Relaxed point defects in SiGe3 (P3m1)

Each is one defect in a periodic cell, named by the atoms that it adds and removes. Nearby atoms may have rearranged, and its site needn't be the most stable one. Unless it was free, the lattice is the bulk crystal's, which may come from another functional.

One interstitial Si atom (Ge36Si13, charge -4), loosely relaxed in r2SCAN+rVV10:
49
Lattice="7.8729 0 -6.507 -3.9365 6.8181 -6.507 3.9365 6.8181 6.507" pbc="T T T"
Si 3.552 5.946 -10.749
Ge 2.292 7.748 -9.726
Ge 3.975 4.474 -7.262
Ge 2.066 7.885 -7.283
Ge 5.975 8.002 -7.318
Si -1.834 5.735 -6.543
Si 5.918 5.703 -6.53
Si 0.109 9.118 -6.55
Si 3.989 9.135 -6.536
Si 3.99 2.247 -6.396
Si 2.064 5.646 -6.4
Si 6.172 12.58 -6.303
Ge -1.968 5.794 -4.156
Ge 8.008 2.344 -4.108
Ge 5.766 5.616 -4.131
Ge 4.023 9.016 -4.112
Ge 7.888 9.056 -4.053
Ge 0.106 9.237 -4.143
Ge 4.075 2.301 -4.007
Ge 1.862 5.752 -4.029
Ge 2.066 1.127 -3.296
Ge -1.781 8.054 -3.276
Ge -0.079 4.545 -3.221
Ge 3.787 4.572 -3.212
Ge 7.76 4.587 -3.237
Ge 5.96 7.83 -3.24
Ge 2.001 8.035 -3.23
Ge 9.875 7.996 -3.196
Ge 4.193 11.236 -3.165
Ge 6.849 10.96 -2.948
Ge 2.064 1.174 -0.835
Ge 0.047 4.583 -0.764
Ge 4.031 4.605 -0.773
Ge 8.038 4.627 -0.777
Ge 2.014 8.003 -0.762
Ge 0.111 11.383 -0.799
Ge 5.973 7.941 -0.748
Ge 9.931 7.982 -0.733
Ge 4.046 11.365 -0.743
Si 0.108 2.305 0.016
Si 2.015 5.712 0.007
Si 0.054 9.123 0.048
Si 3.994 9.096 0.041
Si 6.023 5.666 0.075
Ge 8.526 6.35 1.943
Ge 1.824 5.756 2.414
Ge 3.987 9.098 2.444
Ge 5.915 5.59 2.498
Ge 3.832 4.64 3.248

One interstitial Si atom (Ge36Si13, charge -1, atomic moments summing to 0.5 μB), relaxed in r2SCAN+rVV10:
49
Lattice="7.8729 0 -6.507 -3.9365 6.8181 -6.507 3.9365 6.8181 6.507" pbc="T T T"
Si 3.841 7.666 -11.061
Ge 3.876 4.573 -9.742
Ge 1.935 7.919 -9.703
Ge 3.903 4.572 -7.277
Ge 1.926 7.965 -7.251
Ge 5.847 7.994 -7.266
Si 3.898 2.298 -6.496
Si -2.032 5.718 -6.467
Si 1.93 5.689 -6.482
Si 5.881 5.704 -6.51
Si 3.88 9.098 -6.472
Si 7.837 9.12 -6.504
Ge 3.965 2.29 -4.098
Ge -1.971 5.625 -4.079
Ge 1.961 5.684 -4.082
Ge 5.887 5.704 -4.101
Ge 3.923 9.032 -4.069
Ge 0.058 9.123 -4.068
Ge 7.862 9.12 -4.096
Ge 5.729 12.444 -4.02
Ge 2.029 1.121 -3.265
Ge 0.028 4.543 -3.222
Ge 3.936 4.56 -3.23
Ge 7.847 4.621 -3.185
Ge -1.917 7.911 -3.216
Ge 1.996 7.93 -3.197
Ge 5.925 7.954 -3.222
Ge 3.831 11.264 -3.179
Ge 1.981 1.149 -0.827
Ge -0.019 4.55 -0.772
Ge 3.908 4.582 -0.761
Ge 5.878 7.97 -0.763
Ge 9.778 7.975 -0.793
Ge 7.854 4.554 -0.749
Ge 1.939 7.965 -0.74
Ge -0.055 11.412 -0.747
Ge 3.877 11.377 -0.731
Si -0.015 2.218 -0.031
Si 3.901 2.312 0.04
Si 5.886 5.689 0.02
Si 3.909 9.106 0.041
Si 1.93 5.687 0.072
Si 9.787 5.718 0.073
Ge 1.184 3.113 1.902
Ge 5.886 5.667 2.416
Ge 4.002 9.118 2.439
Ge 1.931 5.839 2.48
Ge 3.896 4.614 3.298
Ge 1.992 8.09 3.274

One interstitial Si atom (Ge36Si13, charge -3, atomic moments summing to 0.5 μB), loosely relaxed in r2SCAN+rVV10:
49
Lattice="7.8729 0 -6.507 -3.9365 6.8181 -6.507 3.9365 6.8181 6.507" pbc="T T T"
Si 3.459 6.013 -10.841
Ge 2.19 7.873 -9.752
Ge 3.969 4.522 -7.283
Ge 2.06 7.909 -7.284
Ge 5.989 7.977 -7.302
Si -1.851 5.72 -6.515
Si 5.936 5.691 -6.511
Si 0.101 9.108 -6.524
Si 4.004 9.108 -6.516
Si 4.004 2.273 -6.44
Si 2.05 5.66 -6.407
Si 6.141 12.574 -6.392
Ge 8.025 2.339 -4.084
Ge 5.83 5.636 -4.107
Ge -2.04 5.715 -4.118
Ge 4.032 9.024 -4.096
Ge 7.924 9.135 -4.059
Ge 0.108 9.167 -4.12
Ge 4.034 2.308 -4.047
Ge 1.891 5.716 -4.024
Ge 2.063 1.1 -3.268
Ge -1.79 7.988 -3.262
Ge -0.063 4.532 -3.216
Ge 3.857 4.582 -3.191
Ge 7.805 4.591 -3.213
Ge 6.008 7.871 -3.243
Ge 2.027 7.994 -3.214
Ge 4.132 11.267 -3.176
Ge 6.8 11.025 -2.969
Ge 2.064 1.163 -0.809
Ge 0.06 4.573 -0.761
Ge 8.02 4.595 -0.754
Ge 5.985 7.945 -0.757
Ge 2.03 7.985 -0.75
Ge 9.942 7.994 -0.769
Ge 0.116 11.361 -0.802
Ge 4.042 4.596 -0.742
Ge 4.029 11.376 -0.748
Si 0.107 2.296 0.028
Si 2.02 5.699 0.027
Si 0.063 9.108 0.046
Si 4.012 9.1 0.026
Si 6.032 5.677 0.097
Ge 8.494 6.376 1.878
Ge 1.854 5.758 2.429
Ge 4.025 9.097 2.431
Ge 5.872 5.565 2.516
Ge 3.822 4.584 3.258
Ge 2.033 8.013 3.284

One interstitial Si atom (Ge36Si13, charge -5, atomic moments summing to 0.5 μB), loosely relaxed in r2SCAN+rVV10:
49
Lattice="7.8729 0 -6.507 -3.9365 6.8181 -6.507 3.9365 6.8181 6.507" pbc="T T T"
Si 4.059 6.092 -10.87
Ge 5.832 7.605 -9.765
Ge 2.112 7.938 -9.777
Ge 2.032 7.975 -7.289
Ge 5.911 7.999 -7.27
Ge 3.97 4.523 -7.169
Si 0.054 9.123 -6.5
Si 3.963 9.174 -6.492
Si 3.964 2.24 -6.395
Si 2.048 5.728 -6.388
Si 5.907 5.736 -6.43
Si 7.877 9.162 -6.433
Si 6.342 12.692 -6.247
Ge -0.134 9.004 -4.111
Ge 4.002 9.098 -4.084
Ge 3.934 2.277 -3.996
Ge 8.005 2.391 -4.037
Ge 5.777 5.634 -4.037
Ge 1.941 5.842 -4.002
Ge 7.874 9.127 -4.008
Ge 7.775 4.64 -3.17
Ge -0.121 4.758 -3.248
Ge 5.922 7.878 -3.182
Ge 1.962 8.145 -3.183
Ge 4.659 11.238 -3.201
Ge 3.811 4.565 -3.141
Ge 7.139 11.207 -2.977
Ge 0.054 11.365 -0.936
Ge 4.129 11.396 -0.877
Ge 2.039 1.19 -0.823
Ge 0.007 4.629 -0.76
Ge 4.003 4.638 -0.684
Ge 8.057 4.675 -0.715
Ge 5.916 7.935 -0.693
Ge 9.949 8.044 -0.736
Ge 1.994 8.068 -0.715
Si 2.118 12.464 -0.293
Si 1.964 5.767 0.029
Si 0.109 2.359 0.053
Si 3.972 9.189 0.085
Si 6.034 5.675 0.172
Ge 1.888 11.327 1.737
Ge 8.577 6.356 1.864
Ge 1.811 5.799 2.425
Ge 4.021 9.226 2.487
Ge 5.931 5.435 2.589
Ge 3.747 4.515 3.141
Ge 5.905 7.84 3.217
Ge 2.032 8.052 3.299
